Relaxed point defects in InGaS2 (Cmc21)

Each is one defect in a periodic cell, named by the atoms that it adds and removes. Nearby atoms may have rearranged, and its site needn't be the most stable one. Unless it was free, the lattice is the bulk crystal's, which may come from another functional.

Ga in place of one In atom (Ga19In17S36, charge +1, atomic moments summing to 0.5 μB), relaxed in r2SCAN+rVV10:
72
Lattice="5.5751 9.6532 0 5.5751 -9.6532 0 0 0 -16.0074" pbc="T T T"
Ga 3.74 2.127 -15
S 5.579 -5.29 -14.454
S 3.646 -2.21 -14.454
S 1.833 0.954 -14.523
S 5.715 1.059 -14.533
S 7.53 4.237 -14.458
S 3.658 4.361 -14.522
S 7.491 -2.19 -14.399
S 9.249 1.034 -14.416
S 5.583 7.549 -14.394
Ga 3.727 -4.306 -13.429
Ga 7.421 -4.307 -13.435
Ga 1.878 -1.109 -13.434
Ga 9.297 -1.083 -13.415
Ga 7.457 2.151 -13.437
In 5.616 -7.497 -13.184
In 5.539 -1.078 -13.178
In 5.595 5.308 -13.185
In 3.714 -4.299 -10.795
In 7.412 -4.34 -10.819
In 1.903 -1.08 -10.818
In 9.291 -1.085 -10.805
In 7.402 2.162 -10.811
Ga 5.583 -7.47 -10.55
Ga 5.612 5.318 -10.565
Ga 5.528 -1.086 -10.55
S 7.346 -2.127 -9.581
S 9.359 1.115 -9.57
S 5.591 7.411 -9.587
S 5.567 -5.429 -9.507
S 3.774 -2.127 -9.514
S 1.74 1.063 -9.464
S 7.378 4.311 -9.515
S 3.776 4.356 -9.491
S 5.622 0.971 -9.441
Ga 3.703 2.134 -9.033
S 5.558 -7.564 -6.461
S 7.495 -4.232 -6.461
S 1.934 -1.029 -6.451
S 9.198 -1.01 -6.464
S 3.648 2.189 -6.48
S 3.622 -4.221 -6.449
S 5.569 -1.148 -6.431
S 7.513 2.212 -6.443
S 5.587 5.291 -6.444
Ga 1.797 1.058 -5.458
Ga 3.713 4.359 -5.457
Ga 3.711 -2.132 -5.416
Ga 7.438 -2.127 -5.426
Ga 9.286 1.078 -5.427
Ga 7.439 4.307 -5.416
In 5.554 -5.335 -5.216
In 5.642 1.051 -5.169
In 5.552 7.535 -5.214
In 3.714 -2.133 -2.806
In 7.44 -2.124 -2.803
In 1.797 1.066 -2.835
In 9.29 1.074 -2.803
In 3.706 4.341 -2.829
In 7.435 4.308 -2.802
Ga 5.556 -5.341 -2.591
Ga 5.564 7.522 -2.58
Ga 5.623 1.059 -2.539
S 5.57 -7.401 -1.556
S 3.781 -4.311 -1.551
S 7.353 -4.325 -1.571
S 1.785 -1.096 -1.568
S 5.564 5.445 -1.565
S 9.365 -1.103 -1.54
S 5.57 -0.998 -1.536
S 3.773 2.111 -1.525
S 7.373 2.133 -1.531

In in place of one S atom (Ga18In19S35, charge +1), relaxed in r2SCAN+rVV10:
72
Lattice="5.5751 9.6532 0 5.5751 -9.6532 0 0 0 -16.0074" pbc="T T T"
S 5.683 -5.333 -14.628
S 3.724 -2.252 -14.457
S 7.593 -2.257 -14.491
S 2.104 0.917 -14.531
S 9.269 0.954 -14.548
S 5.658 1.068 -14.53
S 3.718 4.156 -14.525
S 7.565 4.203 -14.482
S 5.646 7.563 -14.483
Ga 3.853 -4.401 -13.598
Ga 7.518 -4.373 -13.478
Ga 9.349 -1.123 -13.486
Ga 3.839 2.069 -13.478
Ga 7.498 2.07 -13.54
In 5.695 -7.587 -13.45
Ga 1.936 -1.141 -13.447
In 5.595 5.323 -13.28
In 5.677 -1.135 -13.241
Ga 5.872 -7.339 -10.856
In 7.239 -4.647 -10.856
In 3.926 -4.357 -10.949
In 9.328 -1.181 -10.855
In 7.491 2.082 -10.941
In 1.907 -1.133 -10.82
In 3.877 2.063 -10.845
Ga 5.508 5.361 -10.662
Ga 5.673 -1.162 -10.607
S 9.596 1.219 -9.801
S 7.398 4.321 -9.758
S 7.4 -2.331 -9.65
S 3.873 -2.222 -9.605
S 5.733 0.908 -9.569
S 1.868 1.116 -9.639
S 3.79 4.257 -9.622
S 5.611 7.394 -9.564
In 4.29 -6.015 -8.334
S 7.438 -4.199 -6.451
S 5.531 -1.078 -6.455
S 1.906 -0.944 -6.464
S 9.157 -0.941 -6.455
S 3.602 2.268 -6.462
S 7.512 2.291 -6.441
S 5.54 5.342 -6.449
S 5.54 -7.504 -6.283
S 3.594 -4.143 -6.26
Ga 7.381 -2.077 -5.441
Ga 3.675 -1.969 -5.362
Ga 1.895 1.118 -5.391
Ga 9.209 1.115 -5.351
Ga 3.67 4.366 -5.431
Ga 7.34 4.362 -5.344
In 5.54 1.154 -5.221
In 5.533 7.589 -5.226
In 5.591 -5.236 -5.032
In 7.388 -2.081 -2.814
In 3.673 -2.041 -2.75
In 1.831 1.137 -2.773
In 3.671 4.37 -2.807
In 9.233 1.139 -2.743
In 7.372 4.358 -2.739
Ga 5.55 1.147 -2.577
Ga 5.533 7.578 -2.59
Ga 5.547 -5.274 -2.437
S 9.319 -1.064 -1.56
S 3.763 2.182 -1.564
S 5.542 -7.381 -1.524
S 3.725 -4.236 -1.519
S 7.359 -4.236 -1.51
S 1.723 -1.041 -1.532
S 5.557 -0.915 -1.545
S 7.313 2.175 -1.514
S 5.512 5.524 -1.541

In in place of one S atom (Ga18In19S35, charge +3), relaxed in r2SCAN+rVV10:
72
Lattice="5.5751 9.6532 0 5.5751 -9.6532 0 0 0 -16.0074" pbc="T T T"
S 5.582 -5.289 -14.559
S 1.986 1.005 -14.451
S 9.184 1.009 -14.451
S 5.585 1.147 -14.468
S 3.638 -2.179 -14.436
S 7.527 -2.182 -14.438
S 3.675 4.237 -14.445
S 7.491 4.237 -14.449
S 5.582 7.602 -14.43
Ga 3.735 -4.315 -13.587
Ga 7.43 -4.314 -13.582
In 5.586 -7.512 -13.398
Ga 1.855 -1.079 -13.405
Ga 9.31 -1.079 -13.406
Ga 3.754 2.13 -13.427
Ga 7.418 2.133 -13.428
In 5.585 -1.063 -13.214
In 5.584 5.382 -13.19
In 3.647 -4.229 -10.936
In 7.514 -4.235 -10.93
Ga 5.585 -7.722 -10.767
In 1.857 -1.094 -10.764
In 9.309 -1.094 -10.764
In 3.758 2.142 -10.809
In 7.412 2.147 -10.811
Ga 5.587 -1.07 -10.588
Ga 5.584 5.399 -10.548
S 3.757 4.342 -9.564
S 7.41 4.345 -9.559
S 3.824 -2.156 -9.544
S 7.347 -2.16 -9.54
S 5.587 0.98 -9.529
S 1.769 1.171 -9.549
S 9.397 1.173 -9.548
S 5.583 7.444 -9.484
In 5.56 -5.467 -8.317
S 5.569 -1.147 -6.533
S 1.946 -1.02 -6.522
S 9.193 -1.019 -6.513
S 3.643 2.191 -6.539
S 7.5 2.191 -6.537
S 5.571 5.275 -6.525
S 5.572 -7.481 -6.415
S 3.739 -4.315 -6.445
S 7.412 -4.314 -6.449
Ga 3.736 -2.107 -5.489
Ga 7.399 -2.111 -5.486
Ga 1.916 1.073 -5.478
Ga 9.226 1.075 -5.473
Ga 3.74 4.257 -5.485
Ga 7.401 4.26 -5.487
In 5.571 1.079 -5.271
In 5.571 7.518 -5.281
In 5.579 -5.345 -4.92
In 3.715 -2.153 -2.853
In 7.424 -2.156 -2.851
In 7.435 4.296 -2.851
In 1.857 1.088 -2.841
In 9.289 1.088 -2.837
In 3.708 4.293 -2.849
Ga 5.57 7.51 -2.654
Ga 5.571 1.075 -2.637
Ga 5.571 -5.353 -2.33
S 1.784 -1.11 -1.636
S 9.358 -1.112 -1.636
S 5.57 -0.995 -1.623
S 3.793 2.11 -1.61
S 7.352 2.113 -1.615
S 5.572 5.445 -1.627
S 5.574 -7.484 -1.519
S 3.725 -4.296 -1.518
S 7.419 -4.298 -1.517

In in place of one S atom (Ga18In19S35, charge -1), loosely relaxed in r2SCAN+rVV10:
72
Lattice="5.5751 9.6532 0 5.5751 -9.6532 0 0 0 -16.0074" pbc="T T T"
S 5.511 -5.248 -14.568
S 3.647 -2.169 -14.589
S 2.017 1.008 -14.565
S 7.471 4.224 -14.58
S 7.529 -2.202 -14.488
S 9.196 1 -14.541
S 5.603 1.123 -14.495
S 3.642 4.205 -14.53
S 5.558 7.595 -14.48
Ga 3.625 -4.255 -13.454
Ga 7.408 -4.337 -13.517
Ga 1.891 -1.082 -13.537
Ga 9.281 -1.066 -13.455
Ga 3.757 2.121 -13.475
Ga 7.447 2.157 -13.519
In 5.608 -7.507 -13.408
In 5.559 -1.119 -13.269
In 5.574 5.332 -13.279
In 7.192 -4.74 -10.948
In 1.914 -1.169 -10.929
In 7.563 2.208 -10.904
Ga 5.997 -7.342 -10.827
In 3.912 -4.391 -10.821
In 9.306 -1.067 -10.816
In 3.871 2.061 -10.84
Ga 5.549 5.335 -10.654
Ga 5.614 -1.164 -10.639
S 7.358 -2.344 -9.718
S 1.927 0.997 -9.659
S 9.637 1.331 -9.749
S 3.786 4.271 -9.665
S 7.347 4.361 -9.654
S 3.8 -2.1 -9.609
S 5.783 0.922 -9.639
S 5.597 7.421 -9.631
In 5.414 -5.559 -8.565
S 7.465 -4.22 -6.382
S 5.549 -1.127 -6.409
S 1.927 -0.996 -6.425
S 9.169 -0.998 -6.428
S 3.61 2.21 -6.42
S 7.503 2.212 -6.421
S 5.545 5.296 -6.434
S 5.541 -7.596 -6.3
S 3.599 -4.202 -6.317
Ga 3.689 -2.074 -5.358
Ga 7.408 -2.098 -5.382
Ga 1.869 1.075 -5.361
Ga 3.695 4.309 -5.406
Ga 7.374 4.3 -5.382
Ga 9.23 1.063 -5.345
In 5.56 1.109 -5.185
In 5.549 7.542 -5.219
In 5.553 -5.331 -5.083
In 7.398 -2.1 -2.766
In 1.849 1.105 -2.751
In 3.684 4.325 -2.787
In 7.394 4.313 -2.766
In 3.698 -2.09 -2.745
In 9.239 1.094 -2.738
Ga 5.548 7.538 -2.591
Ga 5.545 -5.324 -2.475
Ga 5.557 1.11 -2.547
S 5.538 5.483 -1.55
S 5.547 -7.411 -1.519
S 3.738 -4.288 -1.527
S 7.349 -4.288 -1.519
S 1.74 -1.086 -1.535
S 9.35 -1.103 -1.536
S 5.557 -0.949 -1.504
S 7.328 2.146 -1.501
S 3.776 2.15 -1.527

In in place of one S atom (Ga18In19S35, charge -3), loosely relaxed in r2SCAN+rVV10:
72
Lattice="5.5751 9.6532 0 5.5751 -9.6532 0 0 0 -16.0074" pbc="T T T"
In 5.628 -5.383 -15.074
S 3.582 -2.174 -14.435
S 7.628 -2.18 -14.43
S 1.977 0.978 -14.39
S 9.204 0.964 -14.399
S 5.592 1.06 -14.382
S 3.844 4.179 -14.435
S 7.377 4.168 -14.45
S 5.605 7.589 -14.339
Ga 3.733 -4.444 -13.663
Ga 7.5 -4.428 -13.64
Ga 1.906 -1.06 -13.36
Ga 9.309 -1.069 -13.356
Ga 3.743 2.096 -13.418
Ga 7.447 2.09 -13.419
In 5.585 -7.41 -13.17
In 5.602 -1.223 -13.243
In 5.622 5.343 -13.121
In 3.74 -4.391 -10.992
In 7.464 -4.391 -10.972
In 1.903 -1.12 -10.751
In 3.732 2.084 -10.792
In 7.471 2.085 -10.791
In 9.301 -1.125 -10.748
Ga 5.602 -7.706 -10.579
Ga 5.601 -1.177 -10.613
Ga 5.607 5.313 -10.524
S 5.602 -5.529 -9.669
S 3.836 -2.235 -9.586
S 7.366 -2.23 -9.58
S 5.602 0.9 -9.577
S 3.798 4.277 -9.554
S 7.413 4.279 -9.554
S 1.866 1.041 -9.453
S 9.333 1.034 -9.456
S 5.605 7.383 -9.504
S 3.631 2.266 -6.562
S 7.452 2.265 -6.581
S 5.545 -1.099 -6.501
S 1.898 -1.009 -6.501
S 9.195 -1.03 -6.533
S 5.546 5.342 -6.466
S 5.54 -7.601 -6.413
S 3.641 -4.223 -6.425
S 7.449 -4.231 -6.434
Ga 3.683 -2.083 -5.486
Ga 7.411 -2.087 -5.502
Ga 3.694 4.318 -5.478
Ga 7.397 4.313 -5.483
Ga 1.915 1.11 -5.409
Ga 9.15 1.081 -5.429
In 5.55 1.161 -5.279
In 5.547 -5.411 -5.172
In 5.542 7.577 -5.23
In 3.655 -1.969 -2.885
In 7.449 -1.971 -2.901
In 3.663 4.311 -2.857
In 7.432 4.302 -2.865
In 1.46 1.141 -2.793
In 9.628 1.129 -2.824
Ga 5.549 1.182 -2.639
Ga 5.555 7.53 -2.586
Ga 5.552 -5.256 -2.525
S 3.719 -4.159 -1.656
S 3.679 2.122 -1.664
S 7.434 2.114 -1.675
S 7.374 -4.15 -1.643
S 1.745 -1.072 -1.557
S 9.357 -1.079 -1.572
S 5.554 -0.902 -1.638
S 5.552 5.435 -1.617
S 5.563 -6.989 -1.028

In in place of one S atom (Ga18In19S35, charge +2, atomic moments summing to 0.6 μB), relaxed in r2SCAN+rVV10:
72
Lattice="5.5751 9.6532 0 5.5751 -9.6532 0 0 0 -16.0074" pbc="T T T"
S 5.649 -5.323 -14.618
S 3.699 -2.231 -14.461
S 7.571 -2.245 -14.456
S 2.062 0.937 -14.501
S 9.238 0.945 -14.516
S 5.628 1.084 -14.511
S 3.718 4.177 -14.468
S 7.549 4.194 -14.486
S 5.632 7.56 -14.46
Ga 3.808 -4.372 -13.604
In 5.649 -7.565 -13.479
Ga 7.482 -4.372 -13.538
Ga 7.472 2.073 -13.509
Ga 1.915 -1.133 -13.429
Ga 9.348 -1.132 -13.442
Ga 3.809 2.071 -13.449
In 5.641 -1.116 -13.225
In 5.629 5.33 -13.236
In 3.897 -4.336 -10.958
Ga 5.728 -7.546 -10.857
In 7.307 -4.5 -10.872
In 7.441 2.077 -10.904
In 9.323 -1.204 -10.811
In 1.893 -1.135 -10.798
In 3.822 2.076 -10.824
Ga 5.638 -1.133 -10.592
Ga 5.563 5.357 -10.605
S 9.495 1.156 -9.704
S 7.447 4.297 -9.682
S 7.375 -2.278 -9.599
S 3.855 -2.216 -9.588
S 1.807 1.138 -9.605
S 3.779 4.279 -9.616
S 5.668 0.926 -9.541
S 5.618 7.39 -9.519
In 4.443 -5.982 -8.36
S 7.451 -4.2 -6.47
S 5.56 -1.087 -6.482
S 1.925 -0.95 -6.492
S 9.184 -0.938 -6.467
S 3.628 2.275 -6.495
S 7.53 2.283 -6.472
S 5.566 5.336 -6.468
S 5.539 -7.481 -6.311
S 3.645 -4.202 -6.317
Ga 7.411 -2.079 -5.456
Ga 3.689 4.372 -5.454
Ga 3.705 -1.996 -5.424
Ga 1.927 1.123 -5.433
Ga 9.213 1.115 -5.363
Ga 7.364 4.345 -5.373
In 5.554 1.148 -5.246
In 5.554 7.583 -5.24
In 5.632 -5.234 -5.013
In 3.691 -2.069 -2.8
In 7.408 -2.084 -2.827
In 1.842 1.141 -2.807
In 9.245 1.133 -2.752
In 3.687 4.364 -2.824
In 7.392 4.354 -2.763
Ga 5.559 1.144 -2.598
Ga 5.546 7.577 -2.604
Ga 5.567 -5.275 -2.419
S 9.335 -1.067 -1.565
S 1.755 -1.044 -1.577
S 5.557 -0.924 -1.582
S 3.773 2.175 -1.582
S 5.532 5.519 -1.563
S 5.559 -7.392 -1.534
S 3.735 -4.239 -1.523
S 7.384 -4.236 -1.508
S 7.32 2.171 -1.533

In in place of one S atom (Ga18In19S35, charge -2, atomic moments summing to 0.6 μB), loosely relaxed in r2SCAN+rVV10:
72
Lattice="5.5751 9.6532 0 5.5751 -9.6532 0 0 0 -16.0074" pbc="T T T"
In 5.636 -5.27 -15.315
S 3.62 -2.288 -14.377
S 7.612 -2.305 -14.357
S 1.96 0.991 -14.369
S 5.609 0.979 -14.396
S 9.259 0.976 -14.376
S 3.853 4.134 -14.407
S 7.381 4.126 -14.424
S 5.62 7.531 -14.349
Ga 3.777 -4.605 -13.556
Ga 7.471 -4.615 -13.514
Ga 1.912 -1.101 -13.377
Ga 9.334 -1.115 -13.367
Ga 3.786 2.044 -13.413
Ga 7.439 2.042 -13.419
In 5.611 -7.268 -13.153
In 5.611 -1.276 -13.193
In 5.631 5.306 -13.079
In 3.719 -4.38 -10.893
In 7.5 -4.395 -10.858
In 1.906 -1.137 -10.761
In 9.328 -1.139 -10.755
In 3.753 2.072 -10.785
In 7.477 2.07 -10.79
Ga 5.612 -1.186 -10.566
Ga 5.612 -7.598 -10.542
Ga 5.622 5.279 -10.471
S 5.601 -5.485 -9.553
S 5.617 0.895 -9.553
S 3.828 -2.208 -9.53
S 7.4 -2.205 -9.531
S 1.847 1.044 -9.483
S 9.376 1.04 -9.483
S 3.829 4.232 -9.479
S 7.413 4.23 -9.485
S 5.617 7.37 -9.487
S 5.535 -7.535 -6.486
S 3.592 -4.17 -6.486
S 7.48 -4.176 -6.487
S 5.53 -1.079 -6.521
S 1.88 -0.957 -6.483
S 9.197 -0.963 -6.506
S 3.592 2.266 -6.519
S 7.468 2.267 -6.52
S 5.532 5.367 -6.481
Ga 3.676 -2.055 -5.492
Ga 7.396 -2.048 -5.512
Ga 1.833 1.149 -5.461
Ga 9.228 1.138 -5.478
Ga 3.686 4.352 -5.482
Ga 7.384 4.359 -5.488
In 5.535 -5.3 -5.303
In 5.533 1.151 -5.273
In 5.534 7.587 -5.228
In 3.661 -2.003 -2.883
In 7.422 -2.003 -2.906
In 9.341 1.151 -2.854
In 3.69 4.377 -2.867
In 7.375 4.365 -2.874
In 1.73 1.161 -2.832
Ga 5.528 -5.247 -2.684
Ga 5.534 1.168 -2.64
Ga 5.537 7.583 -2.592
S 3.731 -4.208 -1.669
S 7.323 -4.201 -1.665
S 1.746 -1.027 -1.577
S 9.326 -1.028 -1.588
S 5.545 -0.905 -1.628
S 3.734 2.185 -1.626
S 7.346 2.179 -1.637
S 5.539 5.508 -1.582
S 5.531 -7.227 -1.474

One interstitial Ga atom (Ga49In48S96, charge +2, atomic moments summing to 0.7 μB), relaxed in r2SCAN+rVV10:
193
Lattice="-11.1502 12.871 0 11.1502 12.871 0 -11.1502 0 -16.0074" pbc="T T T"
S -9.212 1.028 -14.46
S -13.093 7.457 -14.457
S -18.664 10.673 -14.465
S -14.789 10.678 -14.461
S -3.642 10.677 -14.456
S -11.153 10.825 -14.45
S -13.096 13.901 -14.455
S -1.934 13.894 -14.461
S -16.722 14.035 -14.455
S -7.515 17.108 -14.458
S -3.627 17.112 -14.451
S -11.158 17.252 -14.451
S -13.088 20.325 -14.461
S -9.21 20.325 -14.464
S -5.578 20.466 -14.46
S -11.148 23.688 -14.462
S -7.506 4.301 -14.366
S -11.127 4.39 -14.433
S -9.176 7.435 -14.359
S -5.634 7.559 -14.364
S -7.516 10.656 -14.43
S -9.207 13.889 -14.447
S -5.572 14.03 -14.449
S -14.808 17.122 -14.441
Ga -13.009 5.358 -13.426
Ga -14.884 8.58 -13.44
Ga -3.668 8.598 -13.432
Ga -13.022 11.806 -13.435
Ga -9.294 11.802 -13.418
Ga -1.848 11.797 -13.438
Ga -18.579 14.956 -13.426
Ga -14.864 15.01 -13.423
Ga -7.428 15.015 -13.429
Ga -3.711 15.011 -13.434
Ga -13.005 18.229 -13.426
Ga -9.29 18.229 -13.44
Ga -7.434 21.445 -13.442
Ga -9.288 24.657 -13.442
Ga -9.338 5.329 -13.303
Ga -7.439 8.635 -13.302
In -11.229 8.624 -13.196
In -16.729 11.783 -13.229
In -5.573 11.808 -13.21
In -11.149 15.015 -13.223
In -0.007 15.004 -13.216
In -5.578 18.23 -13.231
In -11.135 21.451 -13.233
In -5.514 5.324 -13.082
In -7.432 2.141 -10.794
In -14.882 8.582 -10.817
In -3.727 8.57 -10.8
In -13.019 11.803 -10.814
In -9.297 11.807 -10.8
In -1.856 11.796 -10.818
In 1.854 11.788 -10.822
In -14.866 15.01 -10.801
In -7.432 15.014 -10.81
In -3.718 15.013 -10.816
In -13.004 18.225 -10.805
In -9.295 18.231 -10.821
In -1.864 18.225 -10.808
In -7.435 21.449 -10.822
In -9.311 5.347 -10.7
In -7.435 8.594 -10.699
Ga -11.155 8.583 -10.552
Ga -0.002 8.582 -10.603
Ga -16.732 11.792 -10.598
Ga -5.58 11.806 -10.578
Ga -11.157 15.018 -10.594
Ga -0.009 15.008 -10.583
Ga -5.583 18.236 -10.603
Ga -5.562 5.348 -10.468
S -12.95 7.545 -9.571
S -1.79 7.548 -9.578
S -11.159 10.65 -9.558
S -0.002 10.641 -9.569
S -14.945 10.766 -9.572
S -3.789 10.761 -9.577
S -16.728 13.854 -9.561
S -5.571 13.867 -9.556
S -12.938 13.982 -9.563
S -9.369 13.991 -9.567
S -1.794 13.975 -9.567
S 1.785 13.977 -9.573
S -11.147 17.078 -9.561
S -7.366 17.204 -9.574
S -3.797 17.201 -9.576
S -5.581 20.296 -9.565
S -9.367 20.42 -9.579
S -7.368 23.635 -9.574
S -7.367 4.307 -9.509
S -3.759 4.311 -9.519
S -5.563 7.431 -9.502
S -9.379 7.552 -9.513
S -7.369 10.798 -9.528
S -0.033 17.058 -9.521
S -3.635 2.193 -6.453
S -1.933 5.413 -6.455
S -11.143 8.49 -6.453
S -0.024 8.511 -6.504
S -7.511 8.629 -6.462
S -3.64 8.627 -6.461
S -5.568 11.703 -6.462
S 5.578 11.717 -6.451
S -9.214 11.841 -6.464
S -1.938 11.85 -6.469
S -13.086 11.854 -6.46
S 1.939 11.853 -6.46
S 0.007 14.927 -6.454
S -7.512 15.037 -6.513
S -3.63 15.058 -6.466
S 3.641 15.067 -6.459
S -5.557 18.142 -6.516
S -9.226 18.277 -6.523
S -1.932 18.284 -6.461
S 1.943 18.28 -6.459
S -7.508 21.516 -6.527
S -3.61 21.516 -6.495
S -5.569 5.273 -6.448
S -11.147 14.933 -6.449
Ga 1.847 7.526 -5.568
Ga -7.43 17.149 -5.57
Ga 3.717 10.726 -5.477
Ga -9.287 13.938 -5.454
Ga -3.714 17.16 -5.483
Ga -7.429 4.293 -5.437
Ga -3.713 4.291 -5.437
Ga -9.284 7.508 -5.439
Ga -1.861 7.516 -5.449
Ga -7.43 10.727 -5.446
Ga -3.711 10.726 -5.444
Ga -13.007 13.948 -5.438
Ga -1.847 13.941 -5.443
Ga 1.865 13.955 -5.437
Ga -1.851 20.385 -5.447
Ga -3.709 23.604 -5.447
In -5.56 20.394 -5.344
In 0.007 4.301 -5.243
In -5.577 7.513 -5.223
In -11.15 10.729 -5.229
In -0.006 10.734 -5.241
In -5.576 13.939 -5.248
In 5.575 13.959 -5.22
In 0.01 17.162 -5.227
In 1.8 7.552 -2.967
In -7.426 17.094 -2.97
In -3.649 17.116 -2.852
In -1.861 1.074 -2.816
In -3.723 4.293 -2.814
In -1.864 7.519 -2.826
In -7.433 10.726 -2.826
In -3.72 10.729 -2.824
In 3.711 10.807 -2.843
In -9.29 13.938 -2.831
In -1.845 13.932 -2.82
In 1.859 13.962 -2.814
In 3.72 17.17 -2.815
In -1.847 20.386 -2.826
In 1.862 20.383 -2.819
In -3.711 23.607 -2.826
Ga -5.524 20.41 -2.73
Ga -0.044 4.272 -2.598
Ga -5.578 7.512 -2.594
Ga -0.001 10.728 -2.607
Ga -5.573 13.94 -2.615
Ga 5.574 13.959 -2.587
Ga 0.006 17.162 -2.595
Ga -0.002 23.599 -2.6
S 1.859 5.364 -1.665
S 3.782 8.485 -1.66
S -5.622 18.338 -1.661
S 0.013 2.234 -1.563
S -1.781 5.336 -1.563
S -5.572 5.451 -1.561
S -7.363 8.548 -1.57
S -3.783 8.545 -1.574
S 0.025 8.653 -1.584
S -9.363 11.764 -1.578
S -1.783 11.751 -1.572
S 1.784 11.76 -1.568
S -5.577 11.889 -1.575
S 5.576 11.879 -1.563
S -7.359 15.004 -1.594
S -3.787 14.972 -1.577
S 3.787 14.984 -1.562
S 7.367 14.979 -1.563
S -0.002 15.101 -1.562
S -1.794 18.2 -1.571
S 1.786 18.198 -1.571
S -3.807 21.403 -1.592
S -0.002 21.537 -1.568
S -1.791 24.631 -1.568
Ga 3.708 6.423 -0.056
